Relaxed surfaces of SbBi3S6 (R-3m)

Miller indices refer to the conventional cell with roughly a = 7.9 Å, c = 27.1 Å. A slab's termination, or an adsorbate's site, needn't be the most stable one. Unless it was free, the lattice is the bulk crystal's, which may come from another functional.

A (0001) slab (12 Bi, 24 S and 4 Sb atoms), relaxed in r2SCAN+rVV10:
40
Lattice="7.9727 0 0 -3.9863 6.9045 0 0 0 30.4379" pbc="T T F"
S 0 0 7.245
S 3.986 0.102 7.261
S 2.081 3.401 7.261
S 5.891 3.401 7.261
Sb 3.986 2.302 8.631
Bi 0 2.281 8.705
Bi -2.011 5.764 8.705
Bi 2.011 5.764 8.705
S 1.965 1.134 10.542
S 6.008 1.134 10.542
S 0 4.603 10.547
S 3.986 4.636 10.542
Sb 0 0 12.383
Bi 3.986 0.011 12.394
Bi 2.003 3.447 12.394
Bi 5.97 3.447 12.394
S 0 2.235 13.811
S -2.051 5.787 13.811
S 2.051 5.787 13.811
S 3.986 2.302 13.855
S 1.935 1.117 16.627
S 6.037 1.117 16.627
S 0 4.603 16.583
S 3.986 4.67 16.627
Bi -1.983 3.458 18.044
Bi 1.983 3.458 18.044
Bi 0 6.893 18.044
Sb 0 0 18.055
S 0 2.269 19.896
S 3.986 2.302 19.891
S -2.021 5.77 19.896
S 2.021 5.77 19.896
Bi 1.975 1.14 21.732
Bi 5.997 1.14 21.732
Bi 3.986 4.624 21.732
Sb 0 4.603 21.807
S 0 0 23.193
S -1.905 3.503 23.177
S 1.905 3.503 23.177
S 0 6.803 23.177
